Relaxed structures from a DFT study of the reaction HCOOH* → HCOO* + H* on Mo(110) precovered with 8.9 Cl per nm²

They can include metastable forms and reference structures, such as a clean host or a free molecule. Learned potentials proposed many of the starting structures, and made any amorphous part.

A slab (Cl10Mo64), relaxed in rev-vdW-DF2 with the first 32 atoms held:
74
Lattice="10.9074 0 0 -3.6358 10.2836 0 0 0 25" pbc="T T F"
Mo 0 0 6
Mo 2.727 0 6
Mo 5.454 0 6
Mo 8.181 0 6
Mo -0.909 2.571 6
Mo 1.818 2.571 6
Mo 4.545 2.571 6
Mo 7.272 2.571 6
Mo -1.818 5.142 6
Mo 0.909 5.142 6
Mo 3.636 5.142 6
Mo 6.363 5.142 6
Mo -2.727 7.713 6
Mo 0 7.713 6
Mo 2.727 7.713 6
Mo 5.454 7.713 6
Mo 0.909 1.285 8.226
Mo 3.636 1.285 8.226
Mo 6.363 1.285 8.226
Mo 9.089 1.285 8.226
Mo 0 3.856 8.226
Mo 2.727 3.856 8.226
Mo 5.454 3.856 8.226
Mo 8.181 3.856 8.226
Mo -0.909 6.427 8.226
Mo 1.818 6.427 8.226
Mo 4.545 6.427 8.226
Mo 7.272 6.427 8.226
Mo -1.818 8.998 8.226
Mo 0.909 8.998 8.226
Mo 3.636 8.998 8.226
Mo 6.363 8.998 8.226
Mo -0.903 10.279 10.343
Mo 4.543 2.575 10.441
Mo 3.646 5.143 10.45
Mo 6.367 5.139 10.357
Mo 5.456 7.703 10.449
Mo 8.176 7.713 10.441
Mo 0 0.002 10.516
Mo 5.443 0.016 10.465
Mo 8.168 0.018 10.511
Mo 1.817 2.571 10.516
Mo 7.253 2.572 10.457
Mo 0.888 5.148 10.511
Mo -1.825 5.159 10.457
Mo -0.019 7.717 10.465
Mo 2.716 7.72 10.472
Mo -0.885 2.554 10.568
Mo 3.481 1.135 12.533
Mo 5.499 4.034 12.542
Mo 7.117 6.325 12.543
Mo -1.727 9.195 12.533
Mo 8.152 3.876 12.633
Mo 1.902 6.372 12.605
Mo 3.717 8.937 12.605
Mo 0.925 8.986 12.624
Mo 6.24 1.342 12.741
Mo 9.039 1.299 12.665
Mo 2.706 3.829 12.687
Mo -0.03 3.899 12.665
Mo -1.002 6.524 12.741
Mo 4.414 6.52 12.682
Mo 6.382 9.028 12.687
Mo 0.801 1.363 13.039
Cl 4.505 2.608 14.328
Cl 8.133 7.737 14.329
Cl 7.722 2.28 14.591
Cl -1.394 4.814 14.591
Cl 5.647 5.648 14.623
Cl 0.687 7.211 14.568
Cl 2.518 9.805 14.567
Cl 2.423 0.214 14.654
Cl 10.105 0.266 14.702
Cl 1.3 3.239 14.702
